Relaxed structures from a DFT study of CH2NCH2 adsorbed on Ni/Si-terminated NiSi(111)

They can include metastable forms and reference structures, such as a clean host or a free molecule. Learned potentials proposed many of the starting structures, and made any amorphous part.

A slab (C2H4NNi42Si48), relaxed in rev-vdW-DF2 with the first 51 atoms held:
97
Lattice="12.2077 0 0 -3.6401 9.4845 0 0 0 25" pbc="T T F"
Si 10.925 0.632 6
Si 5.643 3.794 6
Si 0.36 6.955 6
Ni 10.224 2.833 6.214
Ni 4.942 5.995 6.214
Ni -0.341 9.156 6.214
Si 5.426 0.475 6.349
Si 0.144 3.637 6.349
Si 7.069 6.798 6.349
Si 1.746 1.488 6.425
Si 8.671 4.65 6.425
Si 3.389 7.811 6.425
Ni 3.874 2.291 6.56
Ni -1.409 5.453 6.56
Ni 5.516 8.614 6.56
Si 8.455 1.331 6.774
Si 3.172 4.492 6.774
Si -2.11 7.654 6.774
Ni 6.365 2.25 7.511
Ni 1.083 5.412 7.511
Ni 8.008 8.573 7.511
Ni -0.119 1.743 7.78
Ni 6.806 4.905 7.78
Ni 1.523 8.066 7.78
Si 9.998 2.662 8.517
Si 4.716 5.824 8.517
Si -0.567 8.985 8.517
Ni 2.372 1.702 8.731
Ni 9.297 4.863 8.731
Ni 4.015 8.025 8.731
Si 6.102 0.357 8.942
Si 4.499 2.505 8.866
Si 0.82 3.518 8.942
Si -0.783 5.667 8.866
Si 7.745 6.68 8.942
Si 6.142 8.828 8.866
Ni 8.229 1.16 9.077
Ni 2.947 4.321 9.077
Ni -2.336 7.483 9.077
Si 0.603 0.2 9.291
Si 7.528 3.361 9.291
Si 2.246 6.522 9.291
Ni 10.721 1.119 10.028
Ni 5.438 4.28 10.028
Ni 0.156 7.441 10.028
Ni 4.236 0.612 10.296
Ni -1.046 3.773 10.296
Ni 5.879 6.934 10.296
Si 2.147 1.531 11.033
Si 9.072 4.692 11.033
Si 3.789 7.854 11.033
Ni 6.724 0.565 11.213
Ni 1.444 3.734 11.239
Ni 8.363 6.878 11.254
Si 8.847 1.342 11.417
Si 3.585 4.505 11.415
Si -1.699 7.668 11.417
Si 6.815 8.696 11.442
Si 5.19 2.365 11.506
Si -0.103 5.538 11.474
Ni 0.402 0.006 11.568
Ni 7.325 3.173 11.577
Ni 2.025 6.332 11.581
Si -0.281 2.228 11.737
Si 6.574 5.386 11.784
Si 1.343 8.556 11.793
Ni -0.773 9.463 12.547
Ni 9.751 3.093 12.582
Ni 4.459 6.303 12.559
Ni -1.998 5.75 12.827
Ni 4.95 8.933 12.848
Ni 3.311 2.613 12.862
Si 6.591 0.314 13.614
Si 8.179 6.528 13.633
Ni 7.436 8.785 13.641
Ni 5.827 2.575 13.733
Si 1.283 3.484 13.653
Ni 0.419 5.674 13.718
Ni -0.4 1.822 13.897
Si 9.642 1.116 14.004
Si 7.928 3.582 14.043
Si 4.177 4.397 14.046
Ni 6.32 5.116 13.98
Si 2.55 6.378 13.951
Si -1.042 7.536 13.999
Ni 1.151 8.205 13.98
Si -2.661 9.463 13.951
Si 4.267 0.944 14.22
Si -1.136 4.053 14.25
Si 5.823 7.3 14.241
N 8.807 3.215 15.599
C 8.997 1.782 15.743
C 9.979 4 15.902
H 8.043 1.288 15.986
H 9.705 5.049 16.093
H 9.731 1.557 16.532
H 10.516 3.595 16.772

A slab (C2H4NNi42Si48), relaxed in rev-vdW-DF2 with the first 51 atoms held:
97
Lattice="12.2077 0 0 -3.6401 9.4845 0 0 0 25" pbc="T T F"
Si 10.925 0.632 6
Si 5.643 3.794 6
Si 0.36 6.955 6
Ni 10.224 2.833 6.214
Ni 4.942 5.995 6.214
Ni -0.341 9.156 6.214
Si 5.426 0.475 6.349
Si 0.144 3.637 6.349
Si 7.069 6.798 6.349
Si 1.746 1.488 6.425
Si 8.671 4.65 6.425
Si 3.389 7.811 6.425
Ni 3.874 2.291 6.56
Ni -1.409 5.453 6.56
Ni 5.516 8.614 6.56
Si 8.455 1.331 6.774
Si 3.172 4.492 6.774
Si -2.11 7.654 6.774
Ni 6.365 2.25 7.511
Ni 1.083 5.412 7.511
Ni 8.008 8.573 7.511
Ni -0.119 1.743 7.78
Ni 6.806 4.905 7.78
Ni 1.523 8.066 7.78
Si 9.998 2.662 8.517
Si 4.716 5.824 8.517
Si -0.567 8.985 8.517
Ni 2.372 1.702 8.731
Ni 9.297 4.863 8.731
Ni 4.015 8.025 8.731
Si 6.102 0.357 8.942
Si 4.499 2.505 8.866
Si 0.82 3.518 8.942
Si -0.783 5.667 8.866
Si 7.745 6.68 8.942
Si 6.142 8.828 8.866
Ni 8.229 1.16 9.077
Ni 2.947 4.321 9.077
Ni -2.336 7.483 9.077
Si 0.603 0.2 9.291
Si 7.528 3.361 9.291
Si 2.246 6.522 9.291
Ni 10.721 1.119 10.028
Ni 5.438 4.28 10.028
Ni 0.156 7.441 10.028
Ni 4.236 0.612 10.296
Ni -1.046 3.773 10.296
Ni 5.879 6.934 10.296
Si 2.147 1.531 11.033
Si 9.072 4.692 11.033
Si 3.789 7.854 11.033
Ni 8.379 6.883 11.204
Ni 6.703 0.557 11.275
Ni 1.401 3.733 11.281
Si 8.86 1.328 11.43
Si 5.197 2.387 11.399
Si 3.567 4.516 11.42
Si -1.69 7.656 11.431
Si -0.104 5.54 11.488
Ni 2.035 6.309 11.528
Si 6.803 8.682 11.511
Ni 7.326 3.167 11.581
Ni -3.26 9.469 11.566
Si -0.319 2.195 11.778
Si 6.626 5.396 11.774
Si 1.297 8.526 11.803
Ni 9.793 3.128 12.559
Ni 4.463 6.273 12.644
Ni -0.831 9.463 12.598
Ni 3.309 2.611 12.681
Ni -1.965 5.76 12.871
Ni 4.897 8.919 12.876
Ni 5.73 2.485 13.626
Si 8.211 6.619 13.604
Si 6.476 0.268 13.668
Ni 0.571 5.676 13.693
Ni 7.327 8.826 13.745
Si 2.569 6.774 13.774
Si 0.883 0.039 13.925
Ni 6.488 4.995 13.948
Si 9.481 1.221 14.035
Ni -0.518 1.821 13.973
Si 1.441 3.144 14.042
Si 7.856 3.143 13.953
Si 4.313 4.285 14.034
Si -1.101 7.536 14.043
Ni 1.007 8.335 14.022
Si -0.9 4.043 14.117
Si 4.006 1.111 14.309
Si 5.857 7.186 14.299
N 2.407 3.03 15.609
C 3.343 4.135 15.741
C 3.004 1.738 15.911
H 2.806 5.067 15.973
H 2.222 0.992 16.124
H 4.077 3.938 16.537
H 3.665 1.817 16.787
